Relaxed structures: Fm-3m HfN(100) on R-3m NaTlO2(10-11)

7 cells of HfN(100) on 4 of NaTlO2(10-11), with [013] along [2-31-1]; the film is strained by +4.5% and −0.9% in the plane and −0.3% along its normal. The learned potential PET-MAD placed the film on the substrate, for up to three pairs of terminations. DFT then relaxed up to 6 Å on each side of the interface, with the rest of the substrate held and the rest of the film rigid, and the same atoms of each slab alone.

The interface (42 Hf, 42 N, 32 Na, 64 O and 32 Tl atoms), relaxed in r2SCAN+rVV10:
212
Lattice="-5.0348 -5.5 0 8.3913 -5.5 0 0 0 50.4" pbc="T T F"
Na 1.631 -9.286 7.155
Na -0.047 -3.786 7.155
O 0.063 -7.768 7.666
O 3.264 -7.839 7.727
O -1.615 -2.268 7.666
O 1.586 -2.339 7.727
Tl -1.695 -6.746 8.375
Tl 5.018 -6.746 8.375
Tl 1.689 -6.518 8.449
Tl 0.01 -1.018 8.449
O -0.035 -5.153 9.023
O 6.678 -5.153 9.023
O -3.3 -5.237 9.154
O 3.413 -5.237 9.154
Na 3.375 -9.071 9.843
Na -1.695 -3.589 9.819
Na 1.696 -3.571 9.843
Na 5.018 -3.589 9.819
O -1.66 -7.486 10.566
O 1.654 -7.451 10.581
O 5.053 -7.486 10.566
O -0.024 -1.951 10.581
Tl -3.35 -6.093 11.278
Tl -0.009 -6.077 11.263
Tl 3.363 -6.093 11.278
Tl 6.704 -6.077 11.263
O 3.349 -10.189 11.992
O -1.666 -4.697 11.999
O 1.671 -4.689 11.992
O 5.047 -4.697 11.999
Na 1.678 -8.573 12.703
Na 5.035 -8.573 12.703
Na 0 -3.073 12.703
Na 3.357 -3.073 12.703
O 0 -6.96 13.399
O 3.357 -6.96 13.399
O 6.713 -6.96 13.399
O 1.678 -1.46 13.399
Tl -1.678 -5.567 14.134
Tl 1.678 -5.567 14.134
Tl 5.035 -5.567 14.134
Tl 0 -0.067 14.134
O 1.678 -9.673 14.869
O -3.356 -4.173 14.869
O 0 -4.173 14.869
O 3.357 -4.173 14.869
Na 0 -8.061 15.565
Na 3.357 -8.061 15.565
Na -1.678 -2.561 15.565
Na 1.678 -2.561 15.565
O -1.678 -6.448 16.261
O 1.678 -6.448 16.261
O 5.035 -6.448 16.261
O 0 -0.948 16.261
Tl -3.356 -5.054 16.995
Tl 0 -5.054 16.995
Tl 3.357 -5.054 16.995
Tl 6.713 -5.054 16.995
O 3.357 -9.161 17.73
O -1.678 -3.661 17.73
O 1.678 -3.661 17.73
O 5.035 -3.661 17.73
Na -1.678 -7.548 18.426
Na 1.678 -7.548 18.426
Na 5.035 -7.548 18.426
Na 0 -2.048 18.426
O -3.356 -5.936 19.122
O 0 -5.936 19.122
O 3.357 -5.936 19.122
O 6.713 -5.936 19.122
Tl 3.357 -10.042 19.857
Tl -1.678 -4.542 19.857
Tl 1.678 -4.542 19.857
Tl 5.035 -4.542 19.857
O 1.678 -8.649 20.592
O 5.035 -8.649 20.592
O 0 -3.149 20.592
O 3.357 -3.149 20.592
Na 0 -7.036 21.287
Na 3.357 -7.036 21.287
Na 6.713 -7.036 21.287
Na 1.678 -1.536 21.287
O 3.357 -10.924 21.983
O -1.678 -5.424 21.983
O 1.678 -5.424 21.983
O 5.035 -5.424 21.983
Tl 1.678 -9.53 22.718
Tl -3.357 -4.03 22.718
Tl 0 -4.03 22.718
Tl 3.357 -4.03 22.718
O 0 -8.137 23.453
O 3.357 -8.137 23.453
O -1.678 -2.637 23.453
O 1.678 -2.637 23.453
Na -1.678 -6.524 24.149
Na 1.678 -6.524 24.149
Na 5.035 -6.524 24.149
Na 0 -1.024 24.149
O -3.37 -4.945 24.789
O 3.333 -4.927 24.815
O 6.737 -4.874 24.833
O 0.009 -4.88 24.864
Tl 3.37 -8.998 25.609
Tl -1.744 -3.547 25.589
Tl 1.722 -3.491 25.616
Tl 4.999 -3.561 25.674
O 5.019 -7.646 26.255
O -1.657 -7.633 26.394
O -0.062 -2.282 26.511
O 1.651 -7.834 26.652
Na -3.434 -6.158 26.653
Na 3.183 -6.098 26.757
Na 6.807 -6.085 26.775
Na 0.112 -6.096 26.854
O 3.405 -10.166 27.562
O 5.041 -4.787 27.598
O -1.773 -4.668 27.648
O 1.697 -4.52 27.629
Na 4.938 -6.941 28.421
Tl -0.135 -3.471 28.483
Tl 1.67 -9.011 28.717
Na -1.674 -6.758 28.825
Tl -3.558 -4.51 29.149
Tl 3.373 -4.083 29.057
O 6.558 -7.464 29.742
O 1.165 -2.229 29.75
O 3.258 -6.412 29.75
O -0.073 -5.498 29.79
Hf 6.336 -7.183 31.572
Hf 3.17 -6.394 31.608
Hf 0.053 -5.567 31.639
Hf 1.055 -2.393 31.648
Hf 2.193 -9.512 31.899
N -1.984 -6.761 31.95
N 5.243 -5.183 31.943
Hf 4.142 -3.227 31.916
N 4.246 -8.332 31.983
N 1.122 -7.55 31.968
Hf -3.061 -4.786 31.993
N 2.083 -4.401 31.987
N -1.026 -3.624 32.016
N -0.067 -0.459 31.975
N 2.216 -9.502 34.047
N 6.278 -7.163 34.122
N 3.175 -6.357 34.126
N 0.059 -5.573 34.134
N -3.061 -4.786 34.117
N 4.122 -3.24 34.062
N 1.022 -2.435 34.105
Hf 4.26 -8.296 34.178
Hf 1.133 -7.525 34.185
Hf -1.978 -6.763 34.192
Hf 5.216 -5.211 34.168
Hf 2.074 -4.414 34.157
Hf -0.989 -3.594 34.18
Hf -0.093 -0.499 34.192
Hf 2.191 -9.516 36.355
Hf 6.309 -7.135 36.404
Hf 3.165 -6.37 36.4
Hf 0.055 -5.581 36.404
Hf -3.071 -4.797 36.363
Hf 4.142 -3.213 36.35
Hf 1.007 -2.441 36.395
N 4.257 -8.319 36.463
N 1.146 -7.527 36.471
N -1.989 -6.758 36.471
N 5.186 -5.204 36.461
N 2.09 -4.405 36.453
N -1.026 -3.616 36.465
N -0.062 -0.476 36.471
N 2.211 -9.507 38.671
Hf 4.249 -8.329 38.671
Hf 1.132 -7.543 38.671
N 6.287 -7.15 38.671
Hf -1.985 -6.757 38.671
N 3.17 -6.365 38.671
N 0.053 -5.579 38.671
Hf 5.208 -5.186 38.671
N -3.064 -4.793 38.671
Hf 2.091 -4.4 38.671
Hf -1.026 -3.615 38.671
N 4.129 -3.222 38.671
N 1.012 -2.436 38.671
Hf -0.067 -0.472 38.671
Hf 2.21 -9.509 40.91
N 4.251 -8.331 40.936
N 1.134 -7.545 40.936
Hf 6.286 -7.152 40.91
N -1.983 -6.759 40.936
Hf 3.169 -6.367 40.91
Hf 0.053 -5.581 40.91
N 5.21 -5.188 40.936
Hf -3.064 -4.795 40.91
N 2.093 -4.402 40.936
N -1.024 -3.616 40.936
Hf 4.128 -3.224 40.91
Hf 1.012 -2.438 40.91
N -0.064 -0.473 40.936
Hf 4.251 -8.331 43.057
Hf 1.134 -7.545 43.057
Hf -1.983 -6.759 43.057
Hf 5.21 -5.188 43.057
Hf 2.093 -4.402 43.057
Hf -1.024 -3.616 43.057
Hf -0.065 -0.473 43.057
N 2.214 -9.51 43.243
N 6.29 -7.152 43.243
N 3.173 -6.367 43.243
N 0.056 -5.581 43.243
N -3.06 -4.795 43.243
N 4.132 -3.224 43.243
N 1.015 -2.438 43.243

The strained slab of Fm-3m HfN(100) alone (42 Hf and 42 N atoms), relaxed in r2SCAN+rVV10:
84
Lattice="-5.0348 -5.5 0 8.3913 -5.5 0 0 0 25.6" pbc="T T F"
N 4.209 -8.329 7.155
N 1.09 -7.544 7.155
N -2.025 -6.757 7.156
N 5.167 -5.186 7.156
N 2.05 -4.401 7.155
N -1.067 -3.615 7.156
N -0.108 -0.473 7.155
Hf 2.17 -9.508 7.312
Hf 6.246 -7.151 7.312
Hf 3.129 -6.365 7.312
Hf 0.013 -5.579 7.312
Hf -3.105 -4.794 7.312
Hf 4.088 -3.222 7.312
Hf 0.971 -2.437 7.312
N 2.168 -9.509 9.394
N 6.245 -7.151 9.395
N 3.13 -6.364 9.394
N 0.01 -5.58 9.395
N -3.103 -4.792 9.394
N 4.089 -3.221 9.395
N 0.97 -2.436 9.394
Hf 4.205 -8.33 9.496
Hf 1.093 -7.542 9.496
Hf -2.029 -6.759 9.496
Hf 5.166 -5.186 9.496
Hf 2.049 -4.401 9.496
Hf -1.066 -3.614 9.496
Hf -0.106 -0.471 9.496
Hf 2.171 -9.506 11.651
N 4.209 -8.328 11.741
N 1.089 -7.544 11.741
Hf 6.245 -7.15 11.651
N -2.025 -6.756 11.74
Hf 3.128 -6.364 11.651
Hf 0.013 -5.578 11.651
N 5.167 -5.185 11.74
Hf -3.107 -4.793 11.651
N 2.05 -4.4 11.741
N -1.068 -3.615 11.74
Hf 4.086 -3.222 11.651
Hf 0.971 -2.435 11.65
N -0.109 -0.472 11.741
N 2.17 -9.507 13.918
Hf 4.207 -8.328 13.918
Hf 1.091 -7.543 13.918
N 6.245 -7.15 13.918
Hf -2.026 -6.757 13.918
N 3.128 -6.364 13.918
N 0.012 -5.578 13.918
Hf 5.166 -5.185 13.918
N -3.105 -4.792 13.918
Hf 2.05 -4.4 13.918
Hf -1.067 -3.614 13.918
N 4.088 -3.221 13.918
N 0.971 -2.435 13.918
Hf -0.108 -0.471 13.918
Hf 2.169 -9.509 16.157
N 4.21 -8.33 16.183
N 1.093 -7.544 16.183
Hf 6.245 -7.152 16.157
N -2.024 -6.758 16.183
Hf 3.128 -6.366 16.157
Hf 0.011 -5.58 16.157
N 5.169 -5.187 16.183
Hf -3.106 -4.794 16.157
N 2.052 -4.401 16.183
N -1.065 -3.616 16.183
Hf 4.087 -3.223 16.157
Hf 0.97 -2.437 16.157
N -0.106 -0.473 16.183
Hf 4.209 -8.33 18.303
Hf 1.093 -7.544 18.303
Hf -2.024 -6.758 18.303
Hf 5.169 -5.187 18.303
Hf 2.052 -4.401 18.303
Hf -1.065 -3.616 18.303
Hf -0.106 -0.473 18.303
N 2.173 -9.509 18.49
N 6.249 -7.152 18.49
N 3.132 -6.366 18.49
N 0.015 -5.58 18.49
N -3.102 -4.795 18.49
N 4.091 -3.223 18.49
N 0.974 -2.438 18.49
